Relaxed structures: I4/mcm Pt3Ge(112) on F-43m AlAs(110)

1 cell of Pt3Ge(112) on 2 of AlAs(110), with [11-1] along [001]; the film is strained by +2.7% and +1.5% in the plane and −2.1% along its normal. The learned potential PET-MAD placed the film on the substrate, for up to three pairs of terminations. DFT then relaxed up to 6 Å on each side of the interface, with the rest of the substrate held and the rest of the film rigid, and the same atoms of each slab alone.

The interface (18 Al, 18 As, 10 Ge and 30 Pt atoms), relaxed in r2SCAN+rVV10:
76
Lattice="0 5.6672 0 -8.0146 0 0 0 0 44.8" pbc="T T F"
As -6.015 4.08 7.171
As -2.008 4.08 7.171
Al -4.011 5.238 7.85
Al -0.003 5.238 7.85
Al -6.01 2.849 9.293
Al -2.003 2.849 9.293
As -4.008 1.425 9.406
As -0.001 1.425 9.406
As -6.01 4.222 11.37
As -2.003 4.222 11.37
Al -8.013 5.653 11.409
Al -4.006 5.653 11.409
As -4.007 1.417 13.392
As 0 1.417 13.392
Al -6.011 2.834 13.392
Al -2.004 2.834 13.392
Al -4.007 0 15.396
Al 0 0 15.396
As -6.011 4.25 15.396
As -2.004 4.25 15.396
As -4.007 1.417 17.399
As 0 1.417 17.399
Al -6.011 2.834 17.399
Al -2.004 2.834 17.399
As -6.01 4.318 19.288
Al -3.959 0.003 19.414
Al -0.046 0.003 19.414
As -2.003 4.206 19.496
Al -6.009 2.748 21.127
As -3.986 1.412 21.429
As -0.017 1.412 21.429
Al -2.001 2.828 21.589
As -6.007 4.403 22.842
Al -7.88 0.179 23.581
Al -4.134 0.179 23.582
As -1.999 3.514 24.16
Ge -6.007 2.913 24.692
Pt -2 0.183 24.834
Pt -7.497 1.293 25.711
Pt -4.516 1.294 25.712
Pt -7.988 4.062 25.701
Pt -4.026 4.063 25.701
Pt -2 2.392 26.603
Ge -6.006 5.344 26.848
Ge -1.998 0.034 27.355
Pt -6.007 2.947 27.57
Pt -3.908 1.311 28.44
Pt -0.09 1.312 28.439
Pt -3.525 4.134 28.466
Pt -0.472 4.135 28.467
Pt -6.008 5.375 29.295
Ge -1.998 2.559 29.61
Ge -6.001 2.879 30.012
Pt -1.997 0.101 30.263
Pt -7.544 1.299 31.151
Pt -4.469 1.279 31.154
Pt -7.879 4.125 31.156
Pt -4.134 4.121 31.154
Pt -2.007 2.472 32.042
Ge -6.011 5.387 32.345
Ge -1.99 5.63 32.695
Pt -6.002 2.896 33.099
Pt -3.894 1.229 33.829
Pt -0.098 1.23 33.828
Pt -3.542 4.109 33.879
Pt -0.447 4.105 33.884
Pt -6.002 5.35 34.762
Ge -1.997 2.44 34.857
Ge -5.999 2.863 35.567
Pt -1.993 0.047 35.716
Pt -7.596 1.272 36.577
Pt -4.403 1.273 36.579
Pt -7.878 4.127 36.608
Pt -4.121 4.13 36.606
Pt -1.993 2.582 37.145
Ge -5.999 5.348 37.634

The strained slab of I4/mcm Pt3Ge(112) alone (10 Ge and 30 Pt atoms), relaxed in r2SCAN+rVV10:
40
Lattice="0 5.6672 0 -8.0146 0 0 0 0 26.88" pbc="T T F"
Ge -6.005 2.854 6.996
Pt -1.998 5.661 7.482
Pt -7.611 1.26 8.024
Pt -4.401 1.26 8.025
Pt -7.893 4.094 7.991
Pt -4.119 4.095 7.991
Pt -1.999 2.496 8.836
Ge -6.006 5.354 9.063
Ge -2 0.122 9.784
Pt -6.006 2.859 9.842
Pt -3.541 4.106 10.704
Pt -0.456 4.107 10.703
Pt -3.914 1.319 10.764
Pt -0.084 1.32 10.762
Pt -6.008 5.32 11.538
Ge -1.998 2.589 11.895
Ge -6.002 2.851 12.284
Pt -1.998 0.069 12.542
Pt -4.47 1.247 13.433
Pt -7.545 1.267 13.429
Pt -7.88 4.093 13.434
Pt -4.135 4.089 13.432
Pt -2.008 2.439 14.321
Ge -6.012 5.354 14.623
Ge -1.991 5.598 14.974
Pt -6.003 2.864 15.378
Pt -3.895 1.197 16.108
Pt -0.099 1.198 16.106
Pt -3.542 4.077 16.158
Pt -0.448 4.073 16.162
Pt -6.003 5.318 17.041
Ge -1.998 2.408 17.135
Ge -6 2.831 17.846
Pt -1.994 0.015 17.995
Pt -7.596 1.24 18.855
Pt -4.404 1.24 18.858
Pt -7.879 4.095 18.887
Pt -4.122 4.097 18.885
Pt -1.994 2.549 19.424
Ge -6 5.316 19.912

The interface (18 Al, 18 As, 10 Ge and 30 Pt atoms), relaxed in r2SCAN+rVV10:
76
Lattice="0 5.6672 0 -8.0146 0 0 0 0 44.8" pbc="T T F"
As -6.015 4.08 7.265
As -2.008 4.08 7.265
Al -4.011 5.238 7.944
Al -0.003 5.238 7.944
Al -6.01 2.849 9.387
Al -2.003 2.849 9.387
As -4.008 1.425 9.5
As -0.001 1.425 9.5
As -6.01 4.222 11.463
As -2.003 4.222 11.463
Al -8.013 5.653 11.503
Al -4.006 5.653 11.503
As -4.007 1.417 13.486
As 0 1.417 13.486
Al -6.011 2.834 13.486
Al -2.004 2.834 13.486
Al -4.007 0 15.489
Al 0 0 15.489
As -6.011 4.25 15.489
As -2.004 4.25 15.489
As -4.007 1.417 17.493
As 0 1.417 17.493
Al -6.011 2.834 17.493
Al -2.004 2.834 17.493
As -6.012 4.274 19.437
As -2.004 4.293 19.434
Al -8.009 0.029 19.549
Al -4.015 0.029 19.549
Al -2.005 2.779 21.32
Al -6.012 2.799 21.367
As -4.001 1.394 21.625
As -0.009 1.395 21.626
As -6.013 4.467 23.144
As -2.006 4.303 23.225
Al -7.963 0.147 23.895
Al -4.063 0.148 23.895
Ge -2.006 2.572 24.92
Ge -6.013 2.99 25.025
Pt -2.006 0.047 25.428
Pt -7.891 1.785 25.955
Pt -4.136 1.785 25.955
Pt -7.54 4.593 26.248
Pt -4.488 4.593 26.249
Pt -2.007 3.428 27.191
Ge -6.014 0.495 27.33
Ge -2.004 0.192 27.861
Pt -6.014 2.932 27.989
Pt -3.576 1.761 28.87
Pt -0.435 1.763 28.873
Pt -3.905 4.565 28.972
Pt -0.107 4.565 28.971
Pt -6.014 0.557 29.775
Ge -2.008 3.306 30.093
Ge -6.002 3.062 30.443
Pt -2.001 0.154 30.742
Pt -7.884 1.797 31.635
Pt -4.138 1.801 31.633
Pt -7.548 4.623 31.63
Pt -4.473 4.643 31.633
Pt -2.011 3.45 32.522
Ge -6.016 0.57 32.828
Ge -1.997 0.279 33.169
Pt -6.008 3.021 33.631
Pt -3.562 1.81 34.321
Pt -0.439 1.813 34.324
Pt -3.918 4.692 34.293
Pt -0.085 4.69 34.29
Pt -6.008 0.576 35.292
Ge -2.002 3.458 35.28
Pt -1.998 0.189 36.149
Ge -6.007 3.019 36.17
Pt -7.967 1.812 36.983
Pt -4.046 1.811 36.98
Pt -7.607 4.704 36.957
Pt -4.404 4.702 36.958
Pt -1.999 3.43 37.569

The strained slab of I4/mcm Pt3Ge(112) alone (10 Ge and 30 Pt atoms), relaxed in r2SCAN+rVV10:
40
Lattice="0 5.6672 0 -8.0146 0 0 0 0 25.92" pbc="T T F"
Ge -2.006 2.344 6.599
Ge -6.013 2.978 6.881
Pt -2.006 5.665 7.29
Pt -7.919 1.768 7.91
Pt -4.107 1.768 7.91
Pt -7.604 4.568 7.962
Pt -4.422 4.567 7.963
Pt -2.006 3.333 8.925
Ge -6.013 0.428 9.008
Ge -2.003 0.108 9.657
Pt -6.014 2.926 9.716
Pt -3.579 1.71 10.657
Pt -0.43 1.712 10.66
Pt -3.931 4.524 10.71
Pt -0.078 4.524 10.708
Pt -6.013 0.522 11.488
Ge -2.006 3.255 11.835
Ge -6 3.011 12.185
Pt -2 0.103 12.484
Pt -7.882 1.746 13.377
Pt -4.136 1.75 13.375
Pt -7.547 4.572 13.372
Pt -4.472 4.592 13.376
Pt -2.01 3.399 14.264
Ge -6.015 0.518 14.57
Ge -1.996 0.227 14.911
Pt -6.006 2.969 15.373
Pt -3.916 4.641 16.035
Pt -0.083 4.639 16.032
Pt -3.561 1.758 16.063
Pt -0.438 1.761 16.066
Pt -6.007 0.525 17.034
Ge -2.001 3.407 17.022
Pt -1.996 0.138 17.891
Ge -6.006 2.968 17.912
Pt -7.966 1.761 18.725
Pt -4.045 1.76 18.722
Pt -7.605 4.653 18.699
Pt -4.403 4.651 18.7
Pt -1.997 3.378 19.311

The interface (18 Al, 18 As, 10 Ge and 30 Pt atoms), relaxed in r2SCAN+rVV10:
76
Lattice="0 5.6672 0 -8.0146 0 0 0 0 44.8" pbc="T T F"
As -6.015 4.08 6.937
As -2.008 4.08 6.937
Al -4.011 5.238 7.616
Al -0.003 5.238 7.616
Al -6.01 2.849 9.059
Al -2.003 2.849 9.059
As -4.008 1.425 9.172
As -0.001 1.425 9.172
As -6.01 4.222 11.135
As -2.003 4.222 11.135
Al -8.013 5.653 11.175
Al -4.006 5.653 11.175
As -4.007 1.417 13.158
As 0 1.417 13.158
Al -6.011 2.834 13.158
Al -2.004 2.834 13.158
Al -4.007 0 15.162
Al 0 0 15.162
As -6.011 4.25 15.162
As -2.004 4.25 15.162
As -4.007 1.417 17.165
As 0 1.417 17.165
Al -6.011 2.834 17.165
Al -2.004 2.834 17.165
As -2.008 4.303 19.115
Al -7.978 0.006 19.173
Al -4.064 0.002 19.174
As -6.024 4.214 19.202
Al -1.98 2.705 20.94
As -7.962 1.408 21.195
As -4.051 1.439 21.168
Al -5.993 2.92 21.311
As -2.131 4.067 22.927
Al -4.031 5.639 23.12
Al -0.131 5.596 23.158
As -6.122 4.283 23.387
Pt -1.985 0.212 24.729
Pt -2.823 2.867 24.877
Pt -4.708 4.793 25.431
Ge -4.681 1.528 25.937
Ge -0.49 1.796 25.856
Pt -0.895 4.157 26.537
Pt -6.373 2.983 27.042
Pt -6.814 0.242 27.103
Pt -3.002 0.172 27.35
Pt -3.369 3.013 27.488
Pt -0.897 1.742 28.276
Ge -5.033 4.603 28.427
Ge -0.859 4.23 28.93
Pt -4.898 1.375 29.116
Pt -2.427 0.12 30.035
Pt -7.305 0.164 29.975
Pt -6.95 2.994 29.961
Pt -2.747 2.956 30.089
Pt -4.86 4.6 30.887
Ge -0.849 1.685 31.19
Ge -4.843 1.441 31.54
Pt -0.843 4.2 31.839
Pt -6.725 0.176 32.732
Pt -2.979 0.18 32.73
Pt -6.39 3.002 32.727
Pt -3.315 3.022 32.73
Pt -0.766 1.82 33.602
Ge -4.862 4.591 33.876
Ge -0.525 4.338 34.328
Pt -4.809 1.371 34.555
Pt -2.169 0.218 35.291
Pt -2.639 3.025 35.261
Pt -6.866 2.992 35.539
Pt -7.264 0.326 36.069
Pt -4.782 4.558 36.264
Ge -5.06 1.273 37.017
Pt -0.879 3.973 37.092
Ge -1.101 1.569 37.188
Pt -3.343 2.812 37.797
Pt -2.896 0.015 37.875

The strained slab of I4/mcm Pt3Ge(112) alone (10 Ge and 30 Pt atoms), relaxed in r2SCAN+rVV10:
40
Lattice="0 5.6672 0 -8.0146 0 0 0 0 26.88" pbc="T T F"
Pt -2.265 0.533 7.048
Pt -2.768 3.423 7.04
Ge -4.551 1.82 7.608
Pt -4.767 5.109 7.758
Pt -0.415 4.323 7.893
Ge -0.489 1.896 7.959
Pt -6.215 3.07 8.964
Pt -6.862 0.386 9.251
Pt -3.381 2.827 9.573
Pt -2.766 5.64 9.574
Pt -0.941 1.905 10.396
Ge -0.731 4.412 10.385
Ge -4.926 4.586 10.466
Pt -4.955 1.313 11.165
Pt -7.367 0.13 12.027
Pt -6.963 3.041 11.972
Pt -2.797 2.844 12.185
Pt -2.336 5.624 12.169
Pt -4.839 4.597 12.94
Ge -0.828 1.682 13.243
Ge -4.822 1.438 13.593
Pt -0.822 4.197 13.892
Pt -6.704 0.173 14.784
Pt -2.958 0.177 14.782
Pt -6.369 2.999 14.78
Pt -3.294 3.019 14.783
Pt -0.745 1.817 15.655
Ge -4.841 4.588 15.929
Ge -0.504 4.335 16.381
Pt -4.788 1.368 16.608
Pt -2.148 0.214 17.343
Pt -2.618 3.022 17.314
Pt -6.845 2.989 17.591
Pt -7.243 0.323 18.122
Pt -4.761 4.555 18.317
Ge -5.039 1.27 19.07
Pt -0.858 3.97 19.144
Ge -1.08 1.566 19.241
Pt -2.875 0.012 19.928
Pt -3.322 2.809 19.85
